Relaxed surfaces of W2Re3O2N8H5 (Cm)

Miller indices refer to the conventional cell with roughly a = 24.6 Å, b = 2.8 Å, c = 5.2 Å, beta = 90.5°. A slab's termination, or an adsorbate's site, needn't be the most stable one. Unless it was free, the lattice is the bulk crystal's, which may come from another functional.

A (401) slab (15 H, 24 N, 6 O, 9 Re and 6 W atoms), relaxed in r2SCAN+rVV10 with the first 22 atoms held:
60
Lattice="2.8331 0 0 1.4165 16.2329 0 0 0 26.2231" pbc="T T F"
N 2.833 2.611 10.931
W 1.417 8.321 11.331
N 1.417 6.298 11.449
H 2.833 3.298 11.743
N 2.833 9.751 11.737
Re 1.417 15.598 12.128
O 1.417 13.538 12.236
N 1.417 0.773 12.531
H 2.833 10.411 12.52
Re 2.833 6.466 12.904
N 2.833 4.424 13.043
H 1.417 1.466 13.334
N 1.417 7.885 13.316
W 2.833 13.673 13.716
O 2.833 11.633 13.797
H 1.417 8.546 14.144
N 1.417 15.089 14.124
Re 1.417 4.604 14.491
N 1.417 2.58 14.649
N 2.833 6.019 14.892
H 1.417 15.794 14.87
W 1.417 11.729 15.292
H 2.833 6.685 5.889
N 2.833 5.896 6.532
N 1.417 2.942 7.412
W 1.417 4.869 7.434
N 2.833 13.479 8.2
H 2.833 0.38 8.32
O 1.417 10.088 8.261
Re 1.417 12.155 8.255
H 2.833 14.488 8.355
Re 2.833 3.095 8.939
N 2.833 1.054 9.079
N 1.417 4.57 9.346
W 2.833 10.206 9.726
O 2.833 8.18 9.854
N 1.417 11.646 10.154
Re 1.417 1.192 10.55
H 1.417 5.59 10.672
N 2.833 15.414 10.685
H 1.417 12.359 10.891
N 1.417 9.728 15.373
N 2.833 13.169 15.711
H 2.833 7.086 16.003
O 2.833 0.656 16.109
Re 2.833 2.76 16.094
N 1.417 4.164 16.516
H 2.833 13.812 16.502
N 2.833 7.756 16.849
Re 2.833 9.846 16.826
H 1.417 4.84 17.286
N 1.417 11.252 17.293
W 1.417 0.679 17.594
N 2.833 2.066 18.128
H 1.417 11.85 18.112
Re 1.417 7.848 18.331
O 2.833 15.399 18.413
N 2.833 9.099 18.828
H 2.833 2.768 18.862
N 1.417 6.353 19.13

A (401) slab (15 H, 24 N, 6 O, 9 Re and 6 W atoms), relaxed in r2SCAN+rVV10 with the first 22 atoms held:
60
Lattice="2.8331 0 0 1.4165 16.2329 0 0 0 26.2231" pbc="T T F"
N 2.833 2.611 10.931
W 1.417 8.321 11.331
N 1.417 6.298 11.449
H 2.833 3.298 11.743
N 2.833 9.751 11.737
Re 1.417 15.598 12.128
O 1.417 13.538 12.236
N 1.417 0.773 12.531
H 2.833 10.411 12.52
Re 2.833 6.466 12.904
N 2.833 4.424 13.043
H 1.417 1.466 13.334
N 1.417 7.885 13.316
W 2.833 13.673 13.716
O 2.833 11.633 13.797
H 1.417 8.546 14.144
N 1.417 15.089 14.124
Re 1.417 4.604 14.491
N 1.417 2.58 14.649
N 2.833 6.019 14.892
H 1.417 15.794 14.87
W 1.417 11.729 15.292
H 2.833 6.683 5.874
N 2.833 5.9 6.524
N 1.417 2.954 7.415
W 1.417 4.881 7.435
Re 1.417 12.149 8.245
N 2.833 13.472 8.178
H 2.833 0.379 8.323
O 1.417 10.081 8.261
H 2.833 14.484 8.309
Re 2.833 3.101 8.94
N 2.833 1.058 9.078
N 1.417 4.575 9.348
W 2.833 10.205 9.724
O 2.833 8.178 9.857
N 1.417 11.647 10.146
Re 1.417 1.193 10.549
H 1.417 5.589 10.669
N 2.833 15.415 10.686
H 1.417 12.361 10.881
N 1.417 9.727 15.373
N 2.833 13.169 15.712
H 2.833 7.086 16.001
O 2.833 0.653 16.137
Re 2.833 2.767 16.095
N 1.417 4.171 16.515
H 2.833 13.81 16.502
N 2.833 7.755 16.846
Re 2.833 9.844 16.826
H 1.417 4.847 17.285
N 1.417 11.249 17.293
W 1.417 0.706 17.619
N 2.833 2.093 18.141
H 1.417 11.842 18.116
Re 1.417 7.842 18.328
O 2.833 15.45 18.477
N 2.833 9.093 18.827
H 2.833 2.802 18.868
N 1.417 6.342 19.118

A (010) slab (40 H, 64 N, 16 O, 24 Re and 16 W atoms), relaxed in r2SCAN+rVV10:
160
Lattice="5.2253 0 0 -0.272 24.6116 0 0 0 24.6558" pbc="T T F"
N 1.191 1.511 7.259
H 2.219 1.537 7.346
W 4.934 15.019 7.339
N 0.977 16.438 7.27
O 3.939 1.387 7.437
N 1.168 6.51 7.377
N 3.98 6.463 7.406
N 1.165 11.378 7.361
O 3.995 11.389 7.385
N 3.755 16.327 7.375
N 1.041 21.256 7.404
N 3.875 21.25 7.38
W 0.01 0.082 7.477
Re 5.079 5.082 7.531
Re -0.033 9.857 7.55
H 2.192 11.346 7.456
H 1.991 16.356 7.468
Re 4.931 19.824 7.531
H 2.17 6.409 7.603
H 2.028 21.125 7.664
N 1.061 13.975 8.629
H 2.083 14.008 8.623
W -0.024 2.501 8.696
W -0.062 12.284 8.658
O 3.895 13.849 8.681
Re 5.007 17.281 8.741
N 3.987 4.044 8.814
N 1.2 4.085 8.764
H 2.245 4.144 8.797
Re -0.038 7.416 8.772
N 1.226 8.983 8.825
N 3.957 8.998 8.841
N 1.011 18.875 8.796
H 2.061 18.89 8.823
N 3.805 18.866 8.839
Re -0.184 22.157 8.759
N 0.997 23.803 8.809
H 2.026 23.788 8.823
H 2.29 8.999 8.877
O 3.771 23.731 8.856
H 2.16 11.433 10.137
W -0.143 14.768 10.131
N 1.051 16.419 10.117
H 2.109 16.454 10.127
O 4.04 1.597 10.202
N 1.211 1.667 10.164
H 2.237 1.676 10.156
Re -0.032 4.88 10.233
N 3.979 6.537 10.203
N 1.17 6.552 10.185
H 2.23 6.553 10.204
Re -0.038 9.77 10.239
O 3.977 11.432 10.164
N 1.134 11.473 10.157
N 3.847 16.38 10.173
Re -0.208 19.662 10.243
N 1.031 21.319 10.182
H 2.089 21.308 10.2
N 3.838 21.318 10.212
W -0.224 24.599 10.237
W 0.008 2.475 11.635
N 1.222 4.091 11.646
H 2.282 4.14 11.645
Re -0.053 7.337 11.617
N 1.189 8.967 11.647
H 2.248 8.97 11.639
N 3.98 8.986 11.641
W -0.065 12.302 11.573
O 3.904 13.901 11.577
N 1.105 13.977 11.566
H 2.129 14.003 11.563
Re -0.167 17.195 11.591
N 1.04 18.836 11.624
N 3.825 18.831 11.641
H 2.102 18.852 11.624
Re -0.173 22.102 11.616
H 2.038 23.751 11.634
N 3.992 4.067 11.653
N 1.013 23.791 11.65
O 3.811 23.756 11.659
N 1.176 6.53 13.032
H 2.238 6.546 13.032
N 3.961 6.525 13.015
Re -0.037 9.796 13.04
H 2.174 11.445 13.022
N 1.149 11.485 13.005
O 3.947 11.45 12.996
W -0.128 14.781 13.02
N 1.086 16.397 13.01
H 2.146 16.446 13.01
N 3.856 16.373 13.003
Re -0.189 19.643 13.039
N 1.053 21.273 13.009
H 2.112 21.275 13.017
N 3.844 21.292 13.015
O 4.04 1.595 13.079
N 1.241 1.671 13.09
H 2.265 1.697 13.093
Re -0.031 4.889 13.065
W -0.201 24.608 13.083
Re -0.072 7.356 14.413
N 3.974 9.012 14.443
W -0.088 12.293 14.418
Re -0.168 17.186 14.423
Re -0.174 22.076 14.417
W -0.007 2.463 14.525
N 1.187 4.113 14.539
H 2.245 4.148 14.529
N 3.983 4.075 14.483
N 1.167 9.013 14.473
H 2.225 9.002 14.456
O 3.904 13.903 14.454
N 1.075 13.973 14.492
H 2.101 13.981 14.5
N 3.843 18.843 14.453
N 1.034 18.858 14.471
H 2.094 18.859 14.452
H 2.024 23.739 14.519
O 3.841 23.738 14.492
N 0.998 23.778 14.499
H 2.197 6.585 15.833
N 3.941 6.56 15.817
O 3.907 11.426 15.8
N 1.133 11.497 15.846
H 2.162 11.483 15.833
N 3.851 16.35 15.841
N 1.09 21.289 15.83
H 2.154 21.304 15.779
N 3.821 21.303 15.815
Re 5.143 4.975 15.914
N 1.147 6.569 15.86
Re -0.048 9.851 15.897
N 1.065 16.391 15.892
H 2.109 16.45 15.859
Re -0.174 19.722 15.884
O 4.031 1.543 15.975
N 1.197 1.669 16.027
H 2.219 1.702 16.033
W -0.16 14.807 15.96
W -0.198 24.589 15.997
H 2.164 8.819 16.992
Re 5.067 7.518 17.125
Re 4.943 17.388 17.125
H 2.034 18.715 17.052
Re -0.169 22.163 17.106
H 2.127 4.05 17.188
W -0.126 12.387 17.178
O 3.803 13.693 17.219
N 3.844 18.769 17.25
H 2.056 23.652 17.199
W 5.07 2.714 17.317
N 3.891 4.021 17.281
N 4.011 8.945 17.276
N 1.177 8.951 17.252
H 2.083 13.842 17.309
N 1.032 18.815 17.279
N 1.029 23.684 17.294
O 3.859 23.694 17.271
N 1.113 4.132 17.385
N 1.055 13.817 17.397

A (201) slab (30 H, 48 N, 12 O, 18 Re and 12 W atoms), relaxed in r2SCAN+rVV10 with the first 50 atoms held:
120
Lattice="5.6662 0 0 1.4165 13.423 0 0 0 29.2673" pbc="T T F"
O 2.833 4.325 11.792
O 5.666 4.325 11.792
N 2.833 9.832 12.168
N 5.666 9.832 12.168
H 1.417 12.477 12.16
H 4.25 12.477 12.16
W 2.833 6.298 12.317
W 5.666 6.298 12.317
N 1.417 2.008 12.765
N 4.25 2.008 12.765
N 1.417 7.531 13.124
N 4.25 7.531 13.124
H 2.833 10.257 13.14
H 5.666 10.257 13.14
W 1.417 3.975 13.249
W 4.25 3.975 13.249
N 1.417 13.169 13.734
N 4.25 13.169 13.734
H 1.417 7.984 14.045
H 4.25 7.984 14.045
N 2.833 5.222 14.058
N 5.666 5.222 14.058
Re 2.833 1.738 14.204
Re 5.666 1.738 14.204
N 2.833 10.933 14.725
N 5.666 10.933 14.725
N 1.417 2.972 15.017
N 4.25 2.972 15.017
H 2.833 5.621 15.002
H 5.666 5.621 15.002
Re 2.833 12.914 15.171
Re 5.666 12.914 15.171
O 1.417 8.692 15.653
O 4.25 8.692 15.653
N 2.833 0.725 15.972
N 5.666 0.725 15.972
H 1.417 3.36 16.003
H 4.25 3.36 16.003
Re 1.417 10.693 16.158
Re 4.25 10.693 16.158
O 2.833 6.412 16.582
O 5.666 6.412 16.582
H 2.833 1.141 16.951
H 5.666 1.141 16.951
N 2.833 11.919 16.959
N 5.666 11.919 16.959
W 2.833 8.385 17.107
W 5.666 8.385 17.107
N 1.417 4.095 17.555
N 4.25 4.095 17.555
H 3.748 5.289 4.942
N 3.458 4.554 5.576
H 1.504 4.402 6.263
N 2.346 4.962 6.386
H 2.157 5.955 6.451
N 5.636 2.956 7.501
W 4.056 4.225 7.465
N 1.458 0.059 7.967
H 1.422 10.754 8.017
N 5.657 13.381 7.978
N 4.792 5.61 8.243
W 1.413 1.932 8.419
W 4.285 1.824 8.511
N 2.884 3.347 8.932
H 5.335 5.949 9.034
H 5.629 8.457 9.016
N 1.435 11.147 8.953
N 4.256 11.118 8.963
Re 1.441 13.15 9.427
Re 4.259 13.114 9.453
H 2.792 3.804 9.847
N 2.833 8.857 9.938
N 5.664 8.875 9.941
N 1.425 1.039 10.22
N 4.268 0.944 10.301
Re 2.865 10.835 10.39
Re 5.647 10.868 10.384
O 1.412 6.624 10.858
O 4.251 6.63 10.871
H 1.397 1.404 11.232
N 1.432 12.08 11.169
N 4.249 12.081 11.193
H 4.273 1.302 11.319
Re 1.436 8.602 11.369
Re 4.228 8.601 11.372
N 1.413 9.624 17.918
N 4.254 9.625 17.92
H 2.82 12.333 17.927
W 1.436 6.09 18.04
W 4.23 6.087 18.045
H 5.654 12.339 17.955
N 5.685 1.792 18.419
N 2.8 1.819 18.469
N 2.833 7.323 18.829
N 5.666 7.309 18.85
H 4.275 10.04 18.847
H 1.38 10.015 18.857
Re 2.826 3.795 18.958
Re 5.671 3.762 18.965
N 5.622 12.923 19.429
N 2.768 12.921 19.577
H 5.699 7.79 19.748
N 1.411 5.022 19.79
N 4.252 5.012 19.794
Re 1.386 1.505 19.894
Re 4.269 1.525 19.858
N 2.828 2.719 20.695
N 5.7 2.695 20.702
H 1.409 5.352 20.748
H 4.255 5.342 20.753
O 5.971 9.37 20.756
Re 4.265 12.772 20.847
Re 6.991 12.761 20.899
N 4.198 0.539 21.607
H 2.855 3.034 21.658
W 5.744 10.574 21.981
O 4.008 11.186 22.004
O 1.545 11.667 22.462
O 5.949 9.733 23.668
H 6.523 10.116 24.34

A (100) slab (5 H, 8 N, 2 O, 3 Re and 2 W atoms), relaxed in r2SCAN+rVV10 with the first 8 atoms held:
20
Lattice="2.8331 0 0 0 5.2253 0 0 0 26.2371" pbc="T T F"
N 1.417 1.025 11.437
H 1.417 2.089 11.447
N 1.417 3.809 11.441
Re 0 5.024 12.248
N 0 1.04 13.875
H 0 2.1 13.873
N 0 3.824 13.886
Re 1.417 5.041 14.679
W 0 4.943 7.443
N 0 1.018 8.922
N 0 3.791 8.935
H 0 2.072 8.951
Re 1.417 5.026 9.821
O 1.417 3.817 16.266
N 1.417 0.894 16.358
H 1.417 1.916 16.434
W 0 4.924 17.39
N 0 1.028 18.605
O 0 3.623 18.558
H 0 2.054 18.809
